Relaxed structures from a DFT study of MoI2 adsorbed on Mo/N-terminated β-Mo2N(001)

They can include metastable forms and reference structures, such as a clean host or a free molecule. Learned potentials proposed many of the starting structures, and made any amorphous part.

A slab (I2Mo73N36), relaxed in rev-vdW-DF2 with the first 72 atoms held:
111
Lattice="12.0037 0 0 -3.0009 9.0027 0 0 0 25" pbc="T T F"
Mo 1.511 1.5 6
Mo 7.512 1.5 6
Mo -1.49 4.501 6
Mo 4.511 4.501 6
Mo 1.51 7.502 6
Mo 7.512 7.502 6
N 0.01 0 6.094
N 6.012 0 6.094
N 3.011 3.001 6.094
N 9.013 3.001 6.094
N 0.01 6.002 6.094
N 6.012 6.002 6.094
Mo 4.511 1.5 6.189
Mo 10.513 1.5 6.189
Mo 1.511 4.501 6.189
Mo 7.512 4.501 6.189
Mo -1.49 7.502 6.189
Mo 4.511 7.502 6.189
Mo 3.011 0 7.997
Mo 9.013 0 7.997
Mo 0.01 3.001 7.997
Mo 6.012 3.001 7.997
Mo 3.011 6.002 7.997
Mo 9.013 6.002 7.997
N 1.511 1.5 8.091
N 7.512 1.5 8.091
N -1.49 4.501 8.091
N 4.511 4.501 8.091
N 1.51 7.502 8.091
N 7.512 7.502 8.091
Mo 0.01 0 8.185
Mo 6.012 0 8.185
Mo 3.011 3.001 8.185
Mo 9.013 3.001 8.185
Mo 0.01 6.002 8.185
Mo 6.012 6.002 8.185
Mo 4.511 1.5 9.993
Mo 10.513 1.5 9.993
Mo 1.511 4.501 9.993
Mo 7.512 4.501 9.993
Mo -1.49 7.502 9.993
Mo 4.511 7.502 9.993
N 3.011 0 10.088
N 9.013 0 10.088
N 0.01 3.001 10.088
N 6.012 3.001 10.088
N 3.011 6.002 10.088
N 9.013 6.002 10.088
Mo 1.511 1.5 10.182
Mo 7.512 1.5 10.182
Mo -1.49 4.501 10.182
Mo 4.511 4.501 10.182
Mo 1.51 7.502 10.182
Mo 7.512 7.502 10.182
Mo 0.01 0 11.99
Mo 6.012 0 11.99
Mo 3.011 3.001 11.99
Mo 9.013 3.001 11.99
Mo 0.01 6.002 11.99
Mo 6.012 6.002 11.99
N 4.511 1.5 12.084
N 10.513 1.5 12.084
N 1.511 4.501 12.084
N 7.512 4.501 12.084
N -1.49 7.502 12.084
N 4.511 7.502 12.084
Mo 3.011 0 12.178
Mo 9.013 0 12.178
Mo 0.01 3.001 12.178
Mo 6.012 3.001 12.178
Mo 3.011 6.002 12.178
Mo 9.013 6.002 12.178
N 3.03 2.981 14.047
N 8.994 3.021 14.047
N 0.004 0.004 14.064
N 6.014 0 14.051
Mo 1.51 1.486 14.135
Mo -1.488 4.514 14.134
N 0.017 5.997 14.063
N 6.01 6 14.051
Mo 1.508 7.492 14.129
Mo 7.514 7.513 14.129
Mo 7.499 1.511 14.161
Mo 10.508 1.516 14.245
Mo 1.513 4.485 14.245
Mo 4.528 4.487 14.16
Mo -1.49 7.503 14.234
Mo 4.563 1.543 14.251
Mo 7.459 4.46 14.251
Mo 4.512 7.504 14.254
Mo 3.065 0.04 16.048
Mo 9.007 0.004 15.978
Mo 0.01 3 15.966
Mo 2.996 3.046 16.039
Mo 6.011 3 15.984
Mo 9.025 2.957 16.039
Mo 3.017 5.998 15.976
Mo 5.964 6.003 16.048
Mo 8.959 5.962 16.047
Mo 3.056 9.002 16.048
Mo -0.086 6.082 16.122
Mo -2.896 8.924 16.124
N 1.504 1.563 16.245
N 10.519 4.439 16.245
N 1.585 7.475 16.234
N 7.437 7.53 16.233
N 7.504 1.516 16.348
N 4.518 4.486 16.348
Mo -1.493 7.503 17.675
I 3.254 0.226 18.89
I 8.763 5.777 18.889

A slab (I2Mo73N36), relaxed in rev-vdW-DF2 with the first 72 atoms held:
111
Lattice="12.0037 0 0 -3.0009 9.0027 0 0 0 25" pbc="T T F"
Mo 1.511 1.5 6
Mo 7.512 1.5 6
Mo -1.49 4.501 6
Mo 4.511 4.501 6
Mo 1.51 7.502 6
Mo 7.512 7.502 6
N 0.01 0 6.094
N 6.012 0 6.094
N 3.011 3.001 6.094
N 9.013 3.001 6.094
N 0.01 6.002 6.094
N 6.012 6.002 6.094
Mo 4.511 1.5 6.189
Mo 10.513 1.5 6.189
Mo 1.511 4.501 6.189
Mo 7.512 4.501 6.189
Mo -1.49 7.502 6.189
Mo 4.511 7.502 6.189
Mo 3.011 0 7.997
Mo 9.013 0 7.997
Mo 0.01 3.001 7.997
Mo 6.012 3.001 7.997
Mo 3.011 6.002 7.997
Mo 9.013 6.002 7.997
N 1.511 1.5 8.091
N 7.512 1.5 8.091
N -1.49 4.501 8.091
N 4.511 4.501 8.091
N 1.51 7.502 8.091
N 7.512 7.502 8.091
Mo 0.01 0 8.185
Mo 6.012 0 8.185
Mo 3.011 3.001 8.185
Mo 9.013 3.001 8.185
Mo 0.01 6.002 8.185
Mo 6.012 6.002 8.185
Mo 4.511 1.5 9.993
Mo 10.513 1.5 9.993
Mo 1.511 4.501 9.993
Mo 7.512 4.501 9.993
Mo -1.49 7.502 9.993
Mo 4.511 7.502 9.993
N 3.011 0 10.088
N 9.013 0 10.088
N 0.01 3.001 10.088
N 6.012 3.001 10.088
N 3.011 6.002 10.088
N 9.013 6.002 10.088
Mo 1.511 1.5 10.182
Mo 7.512 1.5 10.182
Mo -1.49 4.501 10.182
Mo 4.511 4.501 10.182
Mo 1.51 7.502 10.182
Mo 7.512 7.502 10.182
Mo 0.01 0 11.99
Mo 6.012 0 11.99
Mo 3.011 3.001 11.99
Mo 9.013 3.001 11.99
Mo 0.01 6.002 11.99
Mo 6.012 6.002 11.99
N 4.511 1.5 12.084
N 10.513 1.5 12.084
N 1.511 4.501 12.084
N 7.512 4.501 12.084
N -1.49 7.502 12.084
N 4.511 7.502 12.084
Mo 3.011 0 12.178
Mo 9.013 0 12.178
Mo 0.01 3.001 12.178
Mo 6.012 3.001 12.178
Mo 3.011 6.002 12.178
Mo 9.013 6.002 12.178
N 6.007 0.002 14.038
N 2.991 3.012 14.046
Mo 4.542 4.479 14.05
N 6.011 5.995 14.034
Mo 1.483 7.538 14.04
N 9.024 2.986 14.063
N 0.01 6.001 14.052
N -2.994 8.999 14.068
Mo 1.491 1.514 14.175
Mo 7.515 1.458 14.164
Mo 1.433 4.434 14.232
Mo -1.471 4.489 14.174
Mo 4.556 7.548 14.235
Mo 7.481 7.498 14.162
Mo 4.508 1.53 14.253
Mo 10.541 1.52 14.257
Mo 7.509 4.469 14.253
Mo -1.474 7.518 14.271
Mo 3.021 0.008 15.976
Mo 0.015 3.01 15.996
Mo 2.982 2.972 16.041
Mo 6.014 3.026 15.971
Mo 9.034 6.001 15.972
Mo 0.032 0.002 16.062
Mo 6.059 0.043 16.1
Mo 9.012 3.016 16.052
Mo -0.036 5.976 16.053
Mo 6.04 6.044 16.098
N 1.446 7.506 16.142
Mo 5.921 8.9 16.082
N 4.5 4.448 16.162
Mo 3.122 6.124 16.248
N 7.538 1.551 16.306
N 7.577 7.508 16.289
N 1.49 1.507 16.364
N 10.508 4.48 16.37
Mo 4.219 7.222 17.906
I 5.526 0.148 18.89
I 6.159 5.548 18.898

A slab (I2Mo73N36), relaxed in rev-vdW-DF2 with the first 72 atoms held:
111
Lattice="12.0037 0 0 -3.0009 9.0027 0 0 0 25" pbc="T T F"
Mo 1.511 1.5 6
Mo 7.512 1.5 6
Mo -1.49 4.501 6
Mo 4.511 4.501 6
Mo 1.51 7.502 6
Mo 7.512 7.502 6
N 0.01 0 6.094
N 6.012 0 6.094
N 3.011 3.001 6.094
N 9.013 3.001 6.094
N 0.01 6.002 6.094
N 6.012 6.002 6.094
Mo 4.511 1.5 6.189
Mo 10.513 1.5 6.189
Mo 1.511 4.501 6.189
Mo 7.512 4.501 6.189
Mo -1.49 7.502 6.189
Mo 4.511 7.502 6.189
Mo 3.011 0 7.997
Mo 9.013 0 7.997
Mo 0.01 3.001 7.997
Mo 6.012 3.001 7.997
Mo 3.011 6.002 7.997
Mo 9.013 6.002 7.997
N 1.511 1.5 8.091
N 7.512 1.5 8.091
N -1.49 4.501 8.091
N 4.511 4.501 8.091
N 1.51 7.502 8.091
N 7.512 7.502 8.091
Mo 0.01 0 8.185
Mo 6.012 0 8.185
Mo 3.011 3.001 8.185
Mo 9.013 3.001 8.185
Mo 0.01 6.002 8.185
Mo 6.012 6.002 8.185
Mo 4.511 1.5 9.993
Mo 10.513 1.5 9.993
Mo 1.511 4.501 9.993
Mo 7.512 4.501 9.993
Mo -1.49 7.502 9.993
Mo 4.511 7.502 9.993
N 3.011 0 10.088
N 9.013 0 10.088
N 0.01 3.001 10.088
N 6.012 3.001 10.088
N 3.011 6.002 10.088
N 9.013 6.002 10.088
Mo 1.511 1.5 10.182
Mo 7.512 1.5 10.182
Mo -1.49 4.501 10.182
Mo 4.511 4.501 10.182
Mo 1.51 7.502 10.182
Mo 7.512 7.502 10.182
Mo 0.01 0 11.99
Mo 6.012 0 11.99
Mo 3.011 3.001 11.99
Mo 9.013 3.001 11.99
Mo 0.01 6.002 11.99
Mo 6.012 6.002 11.99
N 4.511 1.5 12.084
N 10.513 1.5 12.084
N 1.511 4.501 12.084
N 7.512 4.501 12.084
N -1.49 7.502 12.084
N 4.511 7.502 12.084
Mo 3.011 0 12.178
Mo 9.013 0 12.178
Mo 0.01 3.001 12.178
Mo 6.012 3.001 12.178
Mo 3.011 6.002 12.178
Mo 9.013 6.002 12.178
N 0.006 0.002 14.035
N 9.016 2.994 14.041
N 5.991 6.017 14.047
N 6.006 -0.001 14.053
Mo 7.507 1.522 14.071
N 3.009 2.997 14.067
N 0.024 5.98 14.062
Mo 7.532 7.504 14.086
Mo 1.48 1.484 14.152
Mo 4.493 4.513 14.173
Mo 7.492 4.535 14.239
Mo 10.5 4.46 14.166
Mo -1.475 7.458 14.239
Mo 1.53 7.492 14.174
Mo 4.45 7.45 14.234
Mo 4.52 1.51 14.259
Mo 10.532 1.516 14.329
Mo 1.534 4.514 14.259
Mo 3.055 0.009 15.972
Mo 6.001 2.995 15.967
Mo 3.014 6.008 15.989
Mo 5.987 5.958 16.038
Mo 9.012 6.03 15.966
Mo 9.032 0.033 16.099
Mo 0.017 2.994 16.075
Mo 3.049 3.003 16.06
Mo 9.016 3.115 16.115
Mo 0.012 6.03 16.051
Mo -2.89 8.998 16.11
Mo 2.968 8.977 16.05
N 7.425 1.507 16.16
N 7.494 7.427 16.186
N 1.595 1.508 16.271
N -1.462 4.578 16.299
N 4.494 4.505 16.364
N 1.508 7.481 16.366
Mo 10.385 1.38 17.52
I 8.756 3.112 18.948
I -2.858 8.776 18.945

A slab (I2Mo73N36), relaxed in rev-vdW-DF2 with the first 72 atoms held:
111
Lattice="12.0037 0 0 -3.0009 9.0027 0 0 0 25" pbc="T T F"
Mo 1.511 1.5 6
Mo 7.512 1.5 6
Mo -1.49 4.501 6
Mo 4.511 4.501 6
Mo 1.51 7.502 6
Mo 7.512 7.502 6
N 0.01 0 6.094
N 6.012 0 6.094
N 3.011 3.001 6.094
N 9.013 3.001 6.094
N 0.01 6.002 6.094
N 6.012 6.002 6.094
Mo 4.511 1.5 6.189
Mo 10.513 1.5 6.189
Mo 1.511 4.501 6.189
Mo 7.512 4.501 6.189
Mo -1.49 7.502 6.189
Mo 4.511 7.502 6.189
Mo 3.011 0 7.997
Mo 9.013 0 7.997
Mo 0.01 3.001 7.997
Mo 6.012 3.001 7.997
Mo 3.011 6.002 7.997
Mo 9.013 6.002 7.997
N 1.511 1.5 8.091
N 7.512 1.5 8.091
N -1.49 4.501 8.091
N 4.511 4.501 8.091
N 1.51 7.502 8.091
N 7.512 7.502 8.091
Mo 0.01 0 8.185
Mo 6.012 0 8.185
Mo 3.011 3.001 8.185
Mo 9.013 3.001 8.185
Mo 0.01 6.002 8.185
Mo 6.012 6.002 8.185
Mo 4.511 1.5 9.993
Mo 10.513 1.5 9.993
Mo 1.511 4.501 9.993
Mo 7.512 4.501 9.993
Mo -1.49 7.502 9.993
Mo 4.511 7.502 9.993
N 3.011 0 10.088
N 9.013 0 10.088
N 0.01 3.001 10.088
N 6.012 3.001 10.088
N 3.011 6.002 10.088
N 9.013 6.002 10.088
Mo 1.511 1.5 10.182
Mo 7.512 1.5 10.182
Mo -1.49 4.501 10.182
Mo 4.511 4.501 10.182
Mo 1.51 7.502 10.182
Mo 7.512 7.502 10.182
Mo 0.01 0 11.99
Mo 6.012 0 11.99
Mo 3.011 3.001 11.99
Mo 9.013 3.001 11.99
Mo 0.01 6.002 11.99
Mo 6.012 6.002 11.99
N 4.511 1.5 12.084
N 10.513 1.5 12.084
N 1.511 4.501 12.084
N 7.512 4.501 12.084
N -1.49 7.502 12.084
N 4.511 7.502 12.084
Mo 3.011 0 12.178
Mo 9.013 0 12.178
Mo 0.01 3.001 12.178
Mo 6.012 3.001 12.178
Mo 3.011 6.002 12.178
Mo 9.013 6.002 12.178
N 6.022 0 14.045
N 0.011 6.008 14.033
N 6.005 5.987 14.038
N 3.008 2.997 14.061
N 9.022 2.996 14.064
Mo 4.507 4.522 14.125
Mo 1.438 7.564 14.051
N 9 8.994 14.065
Mo 1.488 1.52 14.166
Mo 7.552 1.462 14.164
Mo -1.475 4.498 14.154
Mo 1.474 4.451 14.244
Mo 4.572 7.535 14.243
Mo 7.482 7.483 14.162
Mo 4.5 1.491 14.256
Mo 10.509 1.483 14.27
Mo 7.529 4.512 14.27
Mo -1.482 7.501 14.271
Mo 3.032 0.022 15.989
Mo 6.023 0.017 16.037
Mo 6.086 2.918 15.959
Mo 0.057 3.051 16.03
Mo 9.011 6.008 15.977
Mo 2.958 6.084 16.026
Mo 6.044 8.99 15.995
Mo 2.985 2.943 16.098
Mo 8.989 2.981 16.053
Mo 0.014 5.941 16.074
Mo 6.042 6.018 16.117
Mo -2.951 8.989 16.054
N 1.465 7.55 16.234
N 1.496 1.477 16.349
N 4.682 4.314 16.265
N 10.455 4.493 16.275
N 7.553 7.522 16.318
N 7.57 1.424 16.375
Mo 3.56 4.963 17.87
I 0.865 4.498 18.524
I 5.949 5.845 19.002

A slab (I2Mo73N36), relaxed in rev-vdW-DF2 with the first 72 atoms held:
111
Lattice="12.0037 0 0 -3.0009 9.0027 0 0 0 25" pbc="T T F"
Mo 1.511 1.5 6
Mo 7.512 1.5 6
Mo -1.49 4.501 6
Mo 4.511 4.501 6
Mo 1.51 7.502 6
Mo 7.512 7.502 6
N 0.01 0 6.094
N 6.012 0 6.094
N 3.011 3.001 6.094
N 9.013 3.001 6.094
N 0.01 6.002 6.094
N 6.012 6.002 6.094
Mo 4.511 1.5 6.188
Mo 10.513 1.5 6.188
Mo 1.511 4.501 6.188
Mo 7.512 4.501 6.188
Mo -1.49 7.502 6.188
Mo 4.511 7.502 6.188
Mo 3.011 0 7.997
Mo 9.013 0 7.997
Mo 0.01 3.001 7.997
Mo 6.012 3.001 7.997
Mo 3.011 6.002 7.997
Mo 9.013 6.002 7.997
N 1.511 1.5 8.091
N 7.512 1.5 8.091
N -1.49 4.501 8.091
N 4.511 4.501 8.091
N 1.51 7.502 8.091
N 7.512 7.502 8.091
Mo 0.01 0 8.185
Mo 6.012 0 8.185
Mo 3.011 3.001 8.185
Mo 9.013 3.001 8.185
Mo 0.01 6.002 8.185
Mo 6.012 6.002 8.185
Mo 4.511 1.5 9.993
Mo 10.513 1.5 9.993
Mo 1.511 4.501 9.993
Mo 7.512 4.501 9.993
Mo -1.49 7.502 9.993
Mo 4.511 7.502 9.993
N 3.011 0 10.088
N 9.013 0 10.088
N 0.01 3.001 10.088
N 6.012 3.001 10.088
N 3.011 6.002 10.088
N 9.013 6.002 10.088
Mo 1.511 1.5 10.182
Mo 7.512 1.5 10.182
Mo -1.49 4.501 10.182
Mo 4.511 4.501 10.182
Mo 1.51 7.502 10.182
Mo 7.512 7.502 10.182
Mo 0.01 0 11.99
Mo 6.012 0 11.99
Mo 3.011 3.001 11.99
Mo 9.013 3.001 11.99
Mo 0.01 6.002 11.99
Mo 6.012 6.002 11.99
N 4.511 1.5 12.084
N 10.513 1.5 12.084
N 1.511 4.501 12.084
N 7.512 4.501 12.084
N -1.49 7.502 12.084
N 4.511 7.502 12.084
Mo 3.011 0 12.178
Mo 9.013 0 12.178
Mo 0.01 3.001 12.178
Mo 6.012 3.001 12.178
Mo 3.011 6.002 12.178
Mo 9.013 6.002 12.178
N 6.009 6.011 14.037
Mo 7.598 7.419 14
N -2.99 8.997 14.035
N 5.999 0.017 14.064
Mo 7.516 1.503 14.107
N 2.99 3.018 14.064
N 9.014 3.005 14.065
N 0.011 6.006 14.064
Mo 1.48 1.507 14.167
Mo 10.562 1.562 14.242
Mo -1.466 4.473 14.168
Mo 4.469 4.57 14.16
Mo 1.524 7.49 14.173
Mo 4.441 7.47 14.24
Mo 4.502 1.507 14.258
Mo 1.5 4.507 14.273
Mo 7.519 4.518 14.26
Mo -1.503 7.502 14.264
Mo 6.11 8.911 15.92
Mo 3.034 0.015 15.977
Mo -0.046 2.962 16.042
Mo 5.927 3.077 15.951
Mo 9.005 5.978 15.982
Mo 3.017 6.082 16.042
Mo 5.969 0 16.098
Mo 0.035 0.074 16.082
Mo 3.023 2.984 16.051
Mo 9.022 3.046 16.098
Mo -0.031 6.043 16.056
Mo 5.922 5.983 16.084
N 7.324 1.698 16.245
N 7.575 7.43 16.156
N 1.559 1.513 16.301
N -1.47 4.525 16.349
N 4.42 4.525 16.31
N 1.46 7.518 16.357
Mo 8.249 0.766 17.75
I 11.068 1.374 18.495
I 4.648 6.974 18.511
